Relaxed point defects in La4O5Se (P-3m1)

Each is one defect in a periodic cell, named by the atoms that it adds and removes. Nearby atoms may have rearranged, and its site needn't be the most stable one. Unless it was free, the lattice is the bulk crystal's, which may come from another functional.

One interstitial O atom (La56O71Se14, charge -2), relaxed in r2SCAN:
141
Lattice="0 -13.9151 0 -14.0593 3.4788 0 -6.0254 -3.4788 -13.2381" pbc="T T T"
O -14.037 -10.421 -13.225
O -6.023 -3.477 -13.214
La -10.1 -15.038 -11.78
La -16.006 -11.562 -11.775
La -12.049 -11.589 -11.769
La -8.031 -11.608 -11.771
La -6.028 -8.185 -11.779
La -18.082 -8.128 -11.771
La -14.055 -8.113 -11.772
La -10.044 -8.107 -11.778
La -16.07 -4.631 -11.78
La -12.045 -4.644 -11.778
La -14.077 -1.165 -11.773
La -6.024 -15.184 -11.673
La -7.94 -4.585 -11.675
La -18.17 -1.105 -11.674
O -17.952 -12.684 -11.243
O -6.027 -12.738 -11.182
O -6.024 -5.939 -11.245
O -10.062 -5.808 -11.186
O -16.05 -2.331 -11.184
O -12.064 -2.329 -11.151
O -8.156 -2.248 -11.246
O -14.041 -12.762 -11.138
O -10.05 -12.734 -11.137
O -16.063 -9.256 -11.138
O -12.055 -9.28 -11.138
O -8.053 -9.284 -11.148
O -18.061 -5.805 -11.148
O -14.06 -5.808 -11.147
O -6.024 -3.479 -9.998
O -16.06 -11.588 -9.356
O -10.06 -8.14 -9.355
O -6.028 -8.128 -9.359
O -16.057 -4.662 -9.356
O -12.085 -4.635 -9.356
O -14.025 -1.154 -9.351
O -10.045 -1.151 -9.36
O -6.024 -14.859 -9.31
O -12.056 -11.603 -9.343
O -8.051 -11.57 -9.349
O -18.063 -8.092 -9.35
O -14.058 -8.129 -9.345
O -8.222 -4.748 -9.312
O -17.883 -1.264 -9.31
La -6.022 -5.644 -8.787
La -7.9 -2.394 -8.788
La -4.144 -2.393 -8.785
La -14.086 -12.758 -8.706
La -10.029 -12.772 -8.705
La -6.027 -12.689 -8.691
La -16.088 -9.296 -8.703
La -12.056 -9.3 -8.707
La -8.034 -9.244 -8.711
La -4.024 -9.245 -8.71
La -14.069 -5.817 -8.713
La -10.104 -5.829 -8.693
La -16.004 -2.347 -8.691
La -12.01 -2.316 -8.714
Se -8.028 -13.924 -6.609
Se -4.018 -13.923 -6.604
Se -14.06 -10.437 -6.596
Se -10.045 -10.44 -6.601
Se -6.029 -10.405 -6.589
Se -16.073 -6.959 -6.603
Se -12.081 -6.982 -6.585
Se -8.033 -6.945 -6.61
Se -4.02 -6.941 -6.609
Se -14.03 -3.496 -6.592
Se -10.03 -3.475 -6.609
Se -16.076 0.007 -6.603
Se -12.053 0.008 -6.605
Se -6.023 -3.477 -6.549
La -16.066 -11.592 -4.501
La -12.056 -11.591 -4.49
La -8.036 -11.607 -4.512
La -4.019 -11.597 -4.514
La -14.063 -8.121 -4.482
La -10.04 -8.117 -4.508
La -6.029 -8.107 -4.518
La -16.066 -4.636 -4.514
La -12.052 -4.64 -4.507
La -8.039 -4.639 -4.518
La -4.016 -4.63 -4.512
La -14.062 -1.154 -4.515
La -10.037 -1.157 -4.521
La -6.019 -1.163 -4.512
O -6.022 -12.759 -3.874
O -10.056 -12.748 -3.863
O -2.016 -12.75 -3.852
O -8.037 -9.287 -3.874
O -4.013 -9.273 -3.877
O -14.063 -5.809 -3.858
O -10.052 -5.802 -3.87
O -6.029 -5.796 -3.871
O -2.007 -5.793 -3.876
O -12.05 -2.312 -3.878
O -8.035 -2.319 -3.874
O -3.998 -2.309 -3.855
O -14.057 1.157 -3.856
O -12.046 -9.273 -3.849
O -12.061 -11.587 -2.065
O -8.029 -11.611 -2.096
O -4.027 -11.59 -2.089
O -14.06 -8.128 -2.06
O -10.029 -8.113 -2.083
O -6.028 -8.113 -2.095
O -2.009 -8.105 -2.098
O -12.055 -4.627 -2.094
O -8.04 -4.64 -2.092
O -4.028 -4.638 -2.091
O -14.061 -1.163 -2.092
O -10.031 -1.161 -2.098
O -6.029 -1.172 -2.092
O -1.993 -1.15 -2.067
La -6.024 -12.774 -1.454
La -8.029 -9.299 -1.456
La -4.006 -9.269 -1.461
La -10.06 -5.792 -1.452
La -6.03 -5.795 -1.455
La -2.016 -5.789 -1.456
La -12.043 -2.307 -1.46
La -8.035 -2.32 -1.459
La -2.026 -12.745 -1.42
La -12.031 -9.266 -1.418
La -14.064 -5.81 -1.423
La -3.992 -2.306 -1.424
La -14.059 1.144 -1.422
La -10.06 1.165 -1.425
O -9.982 -10.433 -0.052
O -2.049 -10.382 -0.055
O -12.014 -6.906 -0.053
O -2.035 -3.528 -0.058
O -12.021 -0.053 -0.061
O -4.071 0.005 -0.059
O -6.041 -10.419 -0.003
O -4.03 -6.959 -0.012
O -0.004 -6.965 -0.002
O -10.036 -3.481 -0.012
O -6.044 -3.496 0.001
O -8.027 -0.014 -0.011
